Relaxed structures: amorphous SiO2/HfO2 with an oxide layer of 75% Gd and 25% Nd

Each slab has the added oxide between SiO2 below and HfO2 above. Learned potentials melted, quenched and relaxed it. DFT then relaxed only its middle, for up to 12 steps.

A slab (Gd6Hf24Nd2O108Si24), relaxed in r2SCAN:
164
Lattice="10.5 0 0 0 10.5 0 0 0 29" pbc="T T F"
O 8.34 2.939 5.026
O 9.342 5.638 5.266
O 2.795 9.296 5.456
O 4.373 0.968 5.614
O 0.444 3.66 5.624
O 0.24 7.899 5.59
Si 9.357 4.074 5.712
O 2.63 5.498 5.731
O 7.881 7.636 5.987
O 5.598 9.187 6.036
Si 9.432 7.019 6.133
O 2.979 3.093 6.231
O 5.832 3.13 6.154
Si 4.148 9.952 6.162
O 5.072 6.774 6.324
Si 1.552 8.604 6.329
Si 7.42 2.819 6.434
Si 1.805 4.212 6.356
Si 4.413 2.364 6.463
Si 6.339 7.835 6.601
Si 3.541 6.37 6.779
O 8.438 3.956 7.11
O 2.469 7.542 7.194
O 0.802 9.751 7.193
O 7.462 1.465 7.368
O 9.897 6.681 7.673
O 1.189 4.68 7.813
O 3.784 10.035 7.754
O 4.423 2.023 8.051
O 3.766 5.393 8.054
O 6.7 7.83 8.178
Si 0.62 0.262 8.432
O 9.77 1.144 8.418
O 1.883 1.278 8.432
Si 3.447 0.871 8.616
Si 0.252 5.694 8.674
Si 8.202 1.289 8.822
O 5.5 4.135 9.418
O 7.611 10.433 9.394
Si 4.501 5.389 9.495
O 7.775 2.685 9.625
O 9.955 4.559 9.646
O 7.559 5.583 9.626
Si 6.87 7.055 9.589
O 1.198 6.42 9.777
O 0.534 10.113 9.945
O 5.292 6.771 9.967
O 3.915 0.554 10.114
Si 7.008 4.068 10.059
O 7.567 8.083 10.622
O 3.465 5.449 10.728
Si 7.58 9.71 10.841
O 10.223 1.973 10.889
Si 10.341 3.608 10.982
Si 1.861 5.522 10.999
O 1.441 3.979 11.095
Si 10.432 0.38 11.312
O 6.126 10.073 11.444
Si 4.735 0.463 11.52
O 6.762 4.047 11.649
O 8.917 10.214 11.591
O 5.146 1.99 11.873
O 9.654 4.105 12.339
O 1.755 6.409 12.327
Nd 3.727 7.773 12.267
O 3.787 10.028 12.428
O 0.815 0.189 12.603
Si 5.994 3.076 12.738
O 4.987 4.141 13.563
O 7.054 2.519 13.768
O 4.817 6.801 14.008
O 2.568 8.171 14.138
Gd 2.257 0.093 14.279
O 4.147 1.395 14.268
Nd 8.921 3.563 14.388
Gd 0.916 6.664 14.435
Si 5.572 5.416 14.479
O 7.169 5.483 14.529
O 6.543 10.326 14.685
Si 5.151 0.444 15.147
O 9.596 1.603 15.525
O 9.764 5.519 15.48
O 4.149 9.658 15.478
O 1.825 2.039 15.589
Gd 3.616 3.217 15.58
O 1.817 4.867 15.637
O 9.669 8.459 15.584
Hf 3.889 7.708 15.784
O 4.887 5.165 15.934
Gd 8.281 10.438 15.966
Gd 8.055 6.923 16.126
O 1.405 10.146 16.344
O 5.389 1.523 16.372
O 5.851 7.778 16.414
O 1.78 7.322 16.45
Hf 0.548 1.462 16.95
Hf 0.506 5.16 17.132
Hf 0.423 8.654 17.253
O 10.153 3.389 17.64
O 7.712 1.329 17.828
O 4.06 3.288 17.834
O 7.787 5.389 17.782
O 4.011 7.119 17.849
O 7.764 8.778 17.788
O 9.923 10.385 17.821
O 9.989 6.846 17.857
O 4.269 10.258 18.022
Gd 5.557 5.177 18.138
Hf 5.668 1.513 18.34
Hf 5.686 8.6 18.34
O 1.812 1.615 18.738
O 1.786 5.114 18.773
O 6.529 3.276 18.996
O 1.716 8.656 18.974
Hf 8.517 3.315 19.091
Hf 8.43 6.808 19.329
O 6.432 7.017 19.281
O 6.396 10.32 19.304
Hf 8.412 10.353 19.284
Hf 2.862 3.348 19.376
Hf 2.803 6.913 19.401
Hf 2.892 10.357 19.361
O 4.136 1.633 19.901
O 9.288 1.641 19.896
O 9.276 5.036 19.9
O 4.048 5.13 19.892
O 4.109 8.562 19.938
O 9.294 8.584 19.912
O 2.905 3.348 21.518
O 8.156 3.348 21.508
O 2.906 6.847 21.519
O 8.157 6.848 21.508
O 2.905 10.35 21.519
O 8.156 10.349 21.509
O 0.183 3.345 21.709
O 5.431 3.344 21.714
O 0.184 6.845 21.707
O 5.431 6.843 21.712
O 0.182 10.344 21.71
O 5.431 10.344 21.714
Hf 4.317 1.594 22.006
Hf 9.57 1.594 21.994
Hf 4.317 5.093 22.005
Hf 9.57 5.095 21.993
Hf 4.319 8.593 22.004
Hf 9.57 8.594 21.993
Hf 1.652 3.343 23.101
Hf 6.907 3.343 23.095
Hf 1.652 6.843 23.101
Hf 6.906 6.843 23.094
Hf 1.653 10.343 23.101
Hf 6.907 10.343 23.096
O 0.506 1.594 23.521
O 2.947 1.597 23.478
O 5.76 1.593 23.526
O 8.2 1.596 23.466
O 0.505 5.095 23.523
O 2.947 5.094 23.477
O 5.76 5.094 23.526
O 8.199 5.096 23.464
O 0.505 8.593 23.523
O 2.947 8.596 23.475
O 5.759 8.593 23.526
O 8.199 8.595 23.463

A slab (Gd6Hf24Nd2O108Si24), relaxed in r2SCAN:
164
Lattice="10.5 0 0 0 10.5 0 0 0 29" pbc="T T F"
O 6.88 1.986 5.233
O 9.453 3.037 5.223
O 0.9 5.006 5.326
O 8.8 5.603 5.447
O 7.811 8.13 5.468
O 8.746 0.333 5.606
O 3.539 5.602 5.624
O 6.226 5.941 5.726
Si 8.409 1.913 5.809
Si 9.922 4.499 5.843
O 1.839 7.519 5.837
O 4.389 0.881 5.885
O 4.967 3.49 5.932
Si 2.026 5.938 6.09
Si 7.684 6.596 6.069
O 2.057 10.131 6.137
Si 5.539 1.998 6.156
Si 4.941 5.082 6.243
O 10.185 8.838 6.155
Si 8.664 9.329 6.216
Si 1.22 8.806 6.58
Si 3.386 0.126 6.927
O 8.416 2.32 7.38
O 10.035 4.465 7.472
O 3.985 9.291 7.613
O 5.978 1.661 7.702
O 1.813 5.718 7.691
O 7.998 6.759 7.684
O 8.048 9.364 7.736
O 4.933 5.23 7.846
O 3.024 1.074 8.17
O 1.264 8.725 8.201
O 1.68 3.224 8.269
Si 0.859 4.606 8.386
O 5.887 7.891 8.395
Si 7.259 2.281 8.495
Si 7.469 8.053 8.536
Si 4.512 8.521 8.914
O 6.754 3.736 9.027
Si 2.787 2.373 9.09
Si 5.262 4.398 9.184
O 4.149 3.229 9.352
O 3.285 7.583 9.416
Si 1.798 8.283 9.679
O 7.672 1.451 9.801
O 0.462 4.698 9.928
O 8.07 8.282 10.006
O 5.037 9.435 10.166
O 5.302 5.41 10.427
O 0.665 7.308 10.392
O 2.232 1.972 10.552
O 2.023 9.429 10.758
Si 8.379 1.705 11.226
O 9.416 2.958 11.195
Si 8.364 9.168 11.31
O 9.092 0.168 11.417
Si 10.479 4.196 11.374
Si 5.398 9.086 11.706
Si 4.858 5.912 11.909
Si 0.053 7.12 11.882
O 5.259 7.512 12.021
O 6.96 9.468 12.045
O 9.958 5.597 12.053
Si 2.057 2.207 12.153
O 3.299 5.789 12.248
O 9.32 8.216 12.206
O 1.161 3.601 12.321
O 7.431 1.873 12.505
O 4.536 10.091 12.631
O 1.291 0.953 12.833
O 3.455 2.54 12.916
Gd 2.312 9.483 12.875
O 5.625 4.995 13.036
O 1.004 7.543 13.12
Gd 5.471 1.501 13.499
Nd 9.263 0.291 14.032
Gd 3.293 4.655 14.081
O 6.949 0.458 14.841
O 0.881 9.739 14.957
Nd 6.542 4.919 15.132
O 3.448 9.36 15.051
O 9.867 1.991 15.231
O 4.945 2.992 15.226
Gd 0.006 7.524 15.214
O 8.977 5.874 15.346
O 4.676 5.937 15.489
O 1.786 3.841 15.619
O 8.746 9.072 15.601
O 2.041 6.532 15.659
Si 2.22 10.045 15.842
O 2.469 1.165 16.09
Hf 0.761 2.327 16.416
Hf 7.168 9.922 16.468
Gd 3.975 7.654 16.606
Hf 4.166 2.396 17.03
O 7.84 3.712 16.983
Hf 1.79 5.289 17.17
Hf 8.858 5.383 17.221
O 5.809 1.064 17.301
O 7.173 6.505 17.325
O 2.203 9.314 17.297
O 0.15 6.644 17.482
O 5.734 8.93 17.479
O 0.029 3.938 17.599
O 0.363 0.695 17.91
O 8.094 0.408 17.954
O 2.747 3.572 17.972
O 5.423 3.516 18.095
O 3.246 6.214 18.167
Hf 7.144 2.31 18.281
O 3.676 1.174 18.649
Hf 2.196 10.43 19.018
O 8.93 8.592 19.108
Hf 7.161 7.19 19.183
Hf 5.257 10.362 19.21
Hf 9.567 0.131 19.303
O 8.845 5.955 19.29
O 8.964 2.248 19.413
Hf 10.423 7.232 19.434
Gd 4.199 4.657 19.486
O 3.652 9.28 19.546
Hf 0.058 3.446 19.569
O 6.258 1.63 19.928
O 0.947 5.359 19.87
O 6.163 5.646 19.919
O 0.794 9.112 19.865
O 1.142 1.87 19.964
O 6.436 8.922 19.991
O 4.951 0.185 21.561
O 10.2 0.183 21.557
O 4.95 3.683 21.561
O 10.199 3.678 21.553
O 4.95 7.183 21.56
O 10.198 7.181 21.553
O 2.23 3.684 21.748
O 2.231 0.182 21.752
O 7.481 0.187 21.755
O 7.479 3.685 21.755
O 2.229 7.182 21.753
O 7.479 7.186 21.76
Hf 1.115 1.932 22.034
Hf 6.365 1.936 22.044
Hf 1.117 5.431 22.035
Hf 6.367 5.435 22.045
Hf 1.117 8.932 22.037
Hf 6.368 8.937 22.043
Hf 3.703 0.182 23.144
Hf 8.954 0.185 23.144
Hf 3.701 3.682 23.144
Hf 8.955 3.683 23.142
Hf 3.704 7.182 23.145
Hf 8.957 7.183 23.145
O 5.001 1.933 23.521
O 10.253 1.933 23.513
O 5.001 5.434 23.519
O 10.253 5.431 23.51
O 5.001 8.932 23.516
O 10.253 8.928 23.512
O 2.558 1.935 23.56
O 7.809 1.936 23.569
O 2.558 5.432 23.565
O 7.811 5.434 23.571
O 2.559 8.934 23.566
O 7.811 8.939 23.57

A slab (Gd6Hf24Nd2O108Si24), relaxed in r2SCAN:
164
Lattice="10.5 0 0 0 10.5 0 0 0 30" pbc="T T F"
O 8.882 0.385 5.329
O 0.942 1.291 5.423
O 6.196 0.616 5.642
O 3.593 0.827 5.556
O 0.524 9.231 5.552
O 0.556 6.672 5.784
Si 10.387 0.167 5.909
O 7.774 2.646 6.122
O 2.601 3.229 6.065
Si 7.65 1.052 6.175
Si 2.325 1.642 6.166
O 9.667 4.363 6.281
O 2.803 8.039 6.288
Si 1.197 8.036 6.405
Si 4.857 0.524 6.54
O 7.023 5.058 6.545
O 5.389 7.23 6.471
Si 8.195 3.984 6.902
O 4.294 5.002 6.876
Si 0.125 5.529 6.85
Si 5.708 5.776 7.133
Si 4.173 8.086 7.149
O 4.696 9.592 7.241
Si 2.924 4.26 7.28
O 10.269 0.291 7.52
O 1.544 5.079 7.51
O 7.701 0.554 7.727
O 2.305 1.253 7.769
O 4.858 1.587 7.798
O 9.619 6.216 7.944
O 0.794 8.129 8.002
O 8.791 8.791 8.424
Si 8.999 10.402 8.43
O 8.339 3.732 8.498
O 3.883 7.493 8.643
Si 3.509 1.893 8.675
O 3.242 3.494 8.685
O 5.988 5.991 8.721
Si 9.894 7.629 8.68
Si 5.021 6.946 9.649
O 9.403 0.248 9.954
O 3.531 1.468 10.224
O 10.087 7.317 10.253
O 5.979 8.115 10.252
Nd 7.925 3.77 10.604
O 4.149 6.231 10.777
O 10.121 4.612 10.996
O 5.809 2.362 11.347
Si 4.571 1.275 11.443
Si 9.745 6.155 11.353
Si 6.114 9.196 11.434
O 4.84 10.181 11.41
O 7.357 10.251 11.429
Si 8.9 0.414 11.49
O 8.105 6.038 11.486
O 8.932 2.004 11.733
Si 3.933 5.502 12.202
O 2.855 4.356 12.279
O 5.473 4.963 12.501
O 1.385 1.14 12.639
Nd 0.8 3.238 12.557
O 10.411 6.605 12.751
O 9.452 10.02 12.767
O 6.24 8.442 12.873
O 4.188 1.597 13.023
Hf 5.657 3.093 13.29
O 3.73 6.697 13.325
Gd 7.145 6.405 13.45
O 7.53 4.069 13.621
Gd 0.057 8.372 13.923
O 7.086 1.72 14.04
Gd 7.48 9.873 14.086
O 2.4 8.876 14.208
Gd 2.438 0.663 14.283
O 9.792 2.736 14.335
Si 8.206 2.857 14.5
Si 3.018 7.431 14.561
O 8.511 7.866 14.589
O 4.575 3.929 14.811
O 1.884 2.973 14.887
O 1.711 6.562 15.091
Si 3.287 3.312 15.611
O 6.801 6.022 15.665
O 3.997 7.385 15.866
O 6.83 10.072 16.049
O 0.636 0.508 16.087
O 3.781 1.805 16.062
O 8.116 3.009 16.113
O 0.053 8.446 16.385
Gd 0.069 2.708 16.522
O 2.976 4.71 16.498
Si 1.659 5.746 16.517
O 0.24 5.025 16.587
Hf 5.16 5.552 16.56
Gd 8.754 6.707 16.716
Si 0.553 9.774 17.143
O 5.414 3.845 17.412
O 2.04 6.67 17.834
O 2.118 9.737 17.85
O 8.226 1.158 17.929
Hf 7.101 2.995 17.887
Hf 3.727 8.039 17.916
O 4.756 9.725 17.852
Hf 6.844 10.114 17.929
Hf 3.845 1.104 17.977
O 2.125 2.465 18.013
O 8.04 4.819 17.989
O 7.949 8.327 17.999
O 5.088 6.715 18.123
O 5.73 1.444 18.381
O 10.264 10.012 18.61
O 10.098 2.948 18.889
O 10.005 6.523 18.895
Hf 9.16 1.253 19.714
Hf 9.04 4.811 19.699
Hf 9.002 8.145 19.723
O 3.119 8.174 19.837
O 3.194 1.006 19.878
O 7.703 2.943 19.93
Hf 1.585 3.005 19.852
O 2.926 4.72 19.906
Hf 1.524 6.391 19.907
Hf 1.607 9.92 19.978
O 7.779 10.01 20.001
O 7.824 6.497 20.19
O 0.614 1.14 20.412
O 0.499 4.728 20.388
O 0.549 8.25 20.383
O 5.063 2.942 21.192
O 5.045 6.439 21.228
O 5.091 9.925 21.199
O 8.515 1.244 21.675
O 2.587 2.873 21.741
O 8.493 4.604 21.688
Hf 4.053 4.689 21.674
O 8.497 8.304 21.71
Hf 4.139 1.194 21.769
O 2.544 6.505 21.753
Hf 4.127 8.175 21.778
O 2.604 9.899 21.781
Hf 7.007 2.943 22.031
Hf 7.006 6.447 22.031
Hf 7.007 9.944 22.034
O 6.119 4.695 22.649
O 6.117 1.194 22.656
O 0.092 2.935 22.688
O 0.091 6.44 22.69
O 6.116 8.194 22.658
O 0.091 9.938 22.699
Hf 9.529 1.192 23.404
Hf 9.531 4.693 23.391
Hf 9.529 8.193 23.4
O 3.169 1.19 23.577
Hf 1.843 2.94 23.624
O 3.171 4.694 23.576
Hf 1.844 6.441 23.626
O 3.173 8.193 23.587
Hf 1.844 9.938 23.63
O 8.313 6.437 23.746
O 8.315 2.942 23.75
O 8.312 9.938 23.757
O 0.803 1.193 24.473
O 0.804 4.688 24.464
O 0.802 8.187 24.471

A slab (Gd6Hf24Nd2O108Si24), relaxed in r2SCAN:
164
Lattice="10.5 0 0 0 10.5 0 0 0 29" pbc="T T F"
O 8.595 2.858 5.035
O 0.786 3.398 5.211
O 10.207 0.818 5.299
O 5.875 2.416 5.356
O 2.65 5.409 5.373
O 3.262 2.797 5.51
Si 10.053 2.413 5.637
O 3.583 8.041 5.583
O 1.741 9.798 5.575
O 4.184 0.282 5.795
Si 7.246 3.088 5.936
Si 2.167 3.931 5.914
Si 4.482 1.883 6.04
O 9.866 8.601 5.993
O 5.073 6.066 6.147
Si 0.245 10.005 6.109
O 7.181 4.684 6.218
Si 3.532 6.531 6.187
O 7.477 7.368 6.185
Si 3.209 9.513 6.171
Si 6.567 6.095 6.722
Si 8.673 8.107 7.017
O 10.048 2.59 7.247
O 7.49 2.323 7.345
O 2.063 4.099 7.549
O 4.572 2.184 7.629
O 2.935 6.519 7.708
O 0.291 10.341 7.699
O 3.147 9.309 7.773
O 8.343 9.506 7.812
Si 8.811 2.454 8.267
O 6.499 6.269 8.343
O 8.938 7.068 8.286
Si 2.335 5.307 8.619
Si 9.527 10.202 8.709
O 8.954 1.144 9.143
Si 4.76 1.671 9.179
O 4.747 0.071 9.27
O 8.69 3.679 9.264
Si 7.692 6.811 9.312
Si 3.498 9.534 9.337
O 1.017 5.456 9.532
O 3.614 4.949 9.552
O 3.437 2.316 9.883
O 7.285 8.14 10.111
O 3.944 8.184 10.146
O 5.977 2.127 10.208
O 9.898 9.628 10.159
O 2.353 10.171 10.316
O 8.086 5.761 10.445
Si 3.491 3.751 10.595
Si 8.522 4.27 10.731
Si 0.901 5.09 11.12
O 2.099 3.961 11.415
O 9.993 4.252 11.469
O 4.684 3.751 11.688
Si 4.316 8.16 11.736
Si 7.221 8.37 11.729
Si 9.727 10.175 11.723
Si 6.025 2.757 11.751
O 7.507 3.509 11.761
Si 2.136 10.216 11.949
O 1.022 6.353 12.022
O 5.707 8.963 11.976
O 9.627 1.209 12.19
O 8.352 9.436 12.21
O 0.665 9.646 12.344
O 4.256 6.692 12.394
O 7.338 7.04 12.577
O 3.226 9.098 12.581
O 2.498 1.067 12.712
O 5.787 2.037 13.172
Gd 9.732 2.911 13.59
Gd 3.033 3.045 13.577
O 1.12 3.877 13.973
Si 4.201 6.337 14.034
Gd 0.737 6.068 14.136
O 4.304 4.77 14.297
O 9.819 7.774 14.36
O 8.959 4.955 14.569
O 2.771 6.969 14.585
Gd 7.621 7.092 14.664
O 5.249 7.389 14.75
Nd 3.609 9.128 15.052
Gd 5.434 1.897 15.445
O 3.225 2.17 15.66
O 5.449 10.25 15.746
O 9.939 2.724 15.842
Hf 10.213 8.412 16.108
O 7.095 3.011 16.409
Hf 8.712 4.216 16.411
O 0.549 6.564 16.392
O 8.283 8.743 16.382
O 1.501 9.395 16.432
O 7.389 5.936 16.542
Nd 1.477 2.693 17.183
Gd 6.77 9.799 17.579
O 10.337 4.467 17.916
O 8.122 1.147 18.015
O 5.43 1.21 18.032
O 5.468 7.859 18.055
O 0.452 0.826 18.224
O 5.323 4.3 18.177
Hf 6.449 6.025 18.238
O 10.366 8.09 18.218
Hf 1.061 6.188 18.277
O 2.511 4.868 18.393
Hf 6.829 2.645 18.498
O 7.88 4.413 18.458
Hf 1.369 9.565 18.482
O 2.384 7.622 18.94
O 3.231 9.968 18.92
O 3.018 2.44 19.207
O 7.784 6.708 19.531
Hf 9.37 0.938 19.593
Hf 3.971 4.221 19.597
Hf 4.244 8.084 19.615
O 8.176 9.687 19.576
Hf 4.297 0.994 19.662
Hf 9.406 4.222 19.772
Hf 9.142 8.044 19.821
O 8.157 2.572 20.06
O 0.023 6.104 20.099
O 4.97 6.164 20.052
O 0.143 2.715 20.169
O 5.427 2.705 20.203
O 0.218 9.671 20.219
O 5.357 9.698 20.204
O 4.176 0.937 21.815
O 9.427 0.942 21.809
O 4.173 4.44 21.812
O 9.421 4.442 21.81
O 4.175 7.94 21.815
O 9.424 7.934 21.812
O 1.452 0.935 22.011
O 6.704 0.937 22.002
O 1.45 4.437 22.015
O 6.7 4.437 22.003
O 1.452 7.93 22.014
O 6.702 7.937 22.003
Hf 0.337 2.686 22.296
Hf 5.586 2.686 22.293
Hf 0.336 6.184 22.302
Hf 5.585 6.186 22.292
Hf 0.339 9.684 22.296
Hf 5.585 9.687 22.297
Hf 2.923 0.934 23.4
Hf 8.173 0.937 23.392
Hf 2.924 4.434 23.401
Hf 8.17 4.436 23.394
Hf 2.923 7.933 23.402
Hf 8.171 7.935 23.394
O 1.775 2.685 23.827
O 4.216 2.685 23.766
O 7.023 2.686 23.82
O 9.464 2.688 23.765
O 1.776 6.184 23.833
O 4.219 6.186 23.769
O 7.024 6.187 23.818
O 9.465 6.185 23.774
O 1.774 9.682 23.825
O 4.217 9.689 23.772
O 7.024 9.687 23.82
O 9.465 9.689 23.763

A slab (Gd6Hf24Nd2O108Si24), relaxed in r2SCAN:
164
Lattice="10.5 0 0 0 10.5 0 0 0 29" pbc="T T F"
O 8.186 3.61 5.135
O 2.804 2.815 5.154
O 5.684 2.677 5.301
O 4.209 0.537 5.364
O 9.304 6.249 5.391
O 7.726 0.898 5.519
O 0.268 4.088 5.475
O 0.856 7.983 5.576
Si 4.201 2.12 5.726
Si 7.235 2.443 5.809
Si 9.264 4.665 5.808
O 8.827 8.846 5.818
O 6.186 9.282 5.797
O 3.549 8.567 5.884
Si 1.425 3.113 6.045
Si 9.853 7.605 6.128
Si 4.667 9.713 6.185
Si 7.643 9.903 6.21
O 0.707 1.694 6.439
Si 2.077 8.446 6.56
O 1.689 9.894 7.164
O 4.124 2.274 7.332
O 7.365 2.613 7.432
O 1.978 3.761 7.43
O 8.797 4.752 7.363
Si 0.971 0.713 7.722
O 2.145 7.383 7.792
O 10.065 7.369 7.754
O 4.688 10.034 7.774
O 7.71 10.076 7.821
Si 2.926 2.761 8.299
Si 7.881 3.848 8.349
O 10.11 0.345 8.485
O 1.993 1.491 8.729
Si 0.854 7.152 8.757
Si 8.769 10.198 8.997
O 6.695 4.566 9.145
O 8.842 3.117 9.433
Si 4.511 9.901 9.364
O 3.531 3.587 9.524
O 2.986 9.553 9.638
O 0.841 5.86 9.758
O 0.736 8.413 9.789
O 5.426 8.564 9.76
O 4.109 6.295 10.152
O 5.065 0.602 10.292
O 8.364 9.773 10.402
Si 3.761 4.783 10.594
Si 6.6 4.867 10.757
Si 5.188 7.34 10.826
Si 1.913 9.047 10.763
O 6.578 6.46 10.858
Si 9.069 3.27 11.037
O 0.006 3.91 11.271
O 5.167 4.233 11.303
Si 0.924 5.25 11.322
O 1.347 10.413 11.441
O 7.838 4.229 11.547
O 2.472 4.755 11.528
O 8.912 1.819 11.692
Gd 6.415 9.887 11.695
O 2.574 8.074 11.796
O 5.237 8.075 12.245
Nd 4.206 2.048 12.463
O 0.454 6.097 12.592
Si 1.363 0.522 12.945
O 2.027 1.979 12.98
Si 8.847 1.123 13.19
O 7.847 10.373 13.203
O 5.096 0.211 13.269
O 10.315 0.486 13.471
O 4.13 6.216 13.806
Gd 3.535 8.308 13.892
O 3.994 3.529 14.082
O 2.106 10.141 14.072
O 8.364 2.179 14.268
Si 0.711 6.151 14.263
O 1.851 4.97 14.574
O 1.294 7.615 14.614
Si 3.567 5.011 14.657
O 9.832 5.82 15.04
Gd 6.641 10.195 15.235
Gd 0.281 9.614 15.425
O 8.641 8.912 15.503
Nd 2.136 2.699 15.666
O 5.236 8.639 15.725
Gd 8.003 6.853 15.804
Gd 7.309 3.161 15.882
O 6.523 5.124 15.887
O 5.772 1.586 15.959
O 0.363 1.299 16.106
O 3.776 4.808 16.252
O 3.418 2.492 17.512
O 1.319 9.591 17.483
O 0.971 3.414 17.642
Hf 5.275 5.266 17.567
O 6.508 6.983 17.584
O 6.534 10.202 17.595
O 8.829 3.218 17.663
O 9.098 6.735 17.8
O 3.977 6.882 17.823
O 3.93 10.23 17.785
Hf 5.142 1.417 17.919
O 6.053 3.321 17.858
O 1.096 6.68 17.866
Hf 5.159 8.571 17.901
O 9.332 10.221 17.934
Hf 10.256 1.591 17.981
Hf 10.446 5.044 18.246
Hf 0.003 8.376 18.365
O 1.319 1.358 19.212
Hf 2.538 3.148 19.218
Hf 2.529 10.145 19.223
Hf 7.56 3.285 19.336
Hf 2.606 6.656 19.274
Hf 7.655 6.836 19.32
Hf 7.759 10.261 19.27
O 6.581 1.457 19.428
O 6.586 5.138 19.364
O 3.844 4.844 19.461
O 6.558 8.559 19.5
O 1.345 4.92 19.627
O 9.057 1.579 19.724
O 9.096 4.934 19.735
O 3.858 8.5 19.702
O 3.837 1.481 19.759
O 1.352 8.442 19.757
O 9.067 8.457 19.79
O 2.703 3.213 21.377
O 7.953 3.221 21.38
O 2.708 6.719 21.376
O 7.956 6.718 21.382
O 2.706 10.225 21.381
O 7.957 10.218 21.381
O 5.231 3.216 21.574
O 10.481 3.219 21.576
O 5.234 6.719 21.578
O 10.484 6.717 21.57
O 5.236 10.219 21.572
O 10.483 10.218 21.578
Hf 4.117 1.467 21.864
Hf 9.369 1.468 21.864
Hf 4.12 4.967 21.86
Hf 9.367 4.968 21.865
Hf 4.121 8.47 21.862
Hf 9.37 8.467 21.865
Hf 1.455 3.217 22.964
Hf 6.702 3.217 22.964
Hf 1.456 6.716 22.959
Hf 6.706 6.717 22.968
Hf 1.455 10.218 22.966
Hf 6.705 10.218 22.964
O 2.748 1.469 23.34
O 7.997 1.47 23.335
O 2.75 4.967 23.33
O 7.999 4.97 23.34
O 2.75 8.47 23.332
O 8 8.468 23.338
O 0.307 1.468 23.392
O 5.555 1.467 23.391
O 0.308 4.97 23.39
O 5.557 4.968 23.389
O 0.309 8.465 23.391
O 5.558 8.471 23.392

A slab (Gd6Hf24Nd2O108Si24), relaxed in r2SCAN:
164
Lattice="10.5 0 0 0 10.5 0 0 0 29" pbc="T T F"
O 7.322 1.73 5.127
O 6.641 9.567 5.206
O 9.236 10.458 5.235
O 7.77 4.581 5.444
O 7.495 7.1 5.393
O 0.609 8.67 5.351
O 1.306 0.767 5.595
Si 7.697 0.242 5.679
O 10.034 6.24 5.658
O 4.83 7.526 5.794
O 2.22 6.694 5.852
Si 6.352 8.117 5.938
Si 0.179 10.134 5.89
Si 7.357 3.101 6.033
Si 8.454 5.959 6.035
O 3.028 2.708 6.065
O 4.219 4.967 6.155
Si 0.727 7.261 6.152
Si 3.73 6.478 6.419
O 5.844 3.1 6.65
Si 1.938 1.7 6.767
Si 4.263 3.494 6.821
O 8.655 2.882 6.962
O 7.672 0.173 7.313
O 6.643 8.289 7.521
O 0.143 10.117 7.52
O 0.671 2.4 7.568
O 8.443 6.073 7.668
O 0.541 7.594 7.753
O 2.887 0.908 7.854
O 3.634 6.554 8.016
Si 9.725 2.888 8.149
Si 7.491 9.409 8.322
O 3.903 3.24 8.414
Si 0.024 8.908 8.601
O 10.012 4.357 8.784
O 8.896 8.939 8.917
Si 8.761 5.339 9.072
O 4.201 8.889 9.081
Si 3.378 1.875 9.179
O 9.075 2.051 9.398
Si 3.824 7.328 9.394
O 6.592 10.004 9.518
O 7.678 4.308 9.746
O 4.393 0.865 9.987
O 0.688 9.08 10.04
Si 5.021 9.88 10.04
O 9.014 6.532 10.095
O 2.463 7.287 10.21
O 2.414 2.549 10.326
O 4.976 6.75 10.37
Si 8.175 2.935 10.519
O 7.04 1.992 11.073
Si 1.702 8.37 11.139
Gd 7.949 0.036 11.432
O 1.268 4.862 11.408
O 5.429 9.108 11.446
Si 8.586 6.935 11.597
O 9.238 3.277 11.716
Si 2.203 3.522 11.653
Si 5.499 7.445 11.754
O 8.9 8.484 11.824
O 2.587 9.469 11.836
O 6.995 6.81 11.906
O 1.002 7.389 12.259
O 9.763 0.765 12.44
O 3.505 3.881 12.504
Si 0.602 5.823 12.542
O 1.171 2.654 12.638
O 9.465 5.955 12.563
Si 10.028 2.309 12.78
O 4.71 7.152 13.109
O 7.409 10.218 13.472
Gd 2.921 0.046 13.769
O 1.155 5.376 14.005
Gd 9.332 8.991 13.972
O 9.778 2.842 14.3
Nd 4.71 4.855 14.308
O 0.971 9.347 14.388
O 5.052 10.46 14.381
Si 6.621 0.287 14.797
O 1.652 1.472 14.901
Hf 1.249 3.474 14.982
O 6.531 6.425 15.188
O 9.554 7.104 15.226
Gd 5.155 8.249 15.234
O 6.999 1.752 15.285
O 3.158 3.648 15.471
O 9.333 0.008 15.55
O 3.679 6.466 15.621
Nd 1.496 7.368 15.563
O 3.005 9.343 15.823
O 6.991 9.594 15.919
Hf 0.822 0.076 16.051
Hf 8.1 6.318 16.303
Gd 8.714 2.528 16.484
O 0.45 3.674 16.765
O 8.058 4.528 17.088
O 0.193 8.799 17.12
O 5.162 4.555 17.415
Hf 8.715 9.668 17.405
O 2.148 0.765 17.462
O 4.74 0.77 17.524
O 5.043 8.034 17.459
O 10.039 0.932 17.553
Gd 3.544 2.762 17.615
O 8.029 7.796 17.605
Hf 3.894 6.163 17.71
O 2.406 7.643 17.856
Hf 3.494 9.653 17.917
O 2.458 4.91 18.071
O 7.333 2.356 18.379
Hf 6.528 4.226 18.825
O 7.295 9.882 18.798
Hf 0.735 4.27 18.911
Hf 6.049 0.953 19.008
Hf 6.357 7.878 19.042
Hf 0.79 8.127 19.031
Hf 0.86 1.042 19.087
O 7.165 6.068 19.139
O 2.022 2.68 19.206
O 0.036 6.207 19.271
O 2.054 9.722 19.346
O 9.942 9.637 19.427
O 10.037 2.735 19.488
O 5.008 2.759 19.45
O 4.686 6.454 19.494
O 4.828 9.638 19.501
O 0.751 0.959 21.103
O 6 0.96 21.093
O 0.749 4.457 21.1
O 5.998 4.462 21.093
O 0.751 7.963 21.099
O 5.999 7.959 21.091
O 3.472 0.963 21.286
O 8.725 0.96 21.293
O 3.468 4.46 21.285
O 8.723 4.462 21.293
O 3.473 7.961 21.293
O 8.721 7.963 21.288
Hf 4.588 2.712 21.572
Hf 9.84 2.711 21.585
Hf 4.586 6.21 21.575
Hf 9.836 6.214 21.578
Hf 4.589 9.712 21.573
Hf 9.841 9.711 21.584
Hf 2.007 0.96 22.684
Hf 7.252 0.959 22.679
Hf 2.002 4.459 22.683
Hf 7.249 4.46 22.679
Hf 2.002 7.96 22.683
Hf 7.249 7.96 22.678
O 5.956 2.713 23.046
O 5.952 6.211 23.05
O 5.957 9.712 23.047
O 0.708 2.712 23.061
O 3.152 2.711 23.102
O 8.397 2.71 23.106
O 0.705 6.215 23.051
O 3.147 6.207 23.103
O 8.395 6.213 23.102
O 0.71 9.71 23.058
O 3.153 9.714 23.102
O 8.398 9.708 23.106
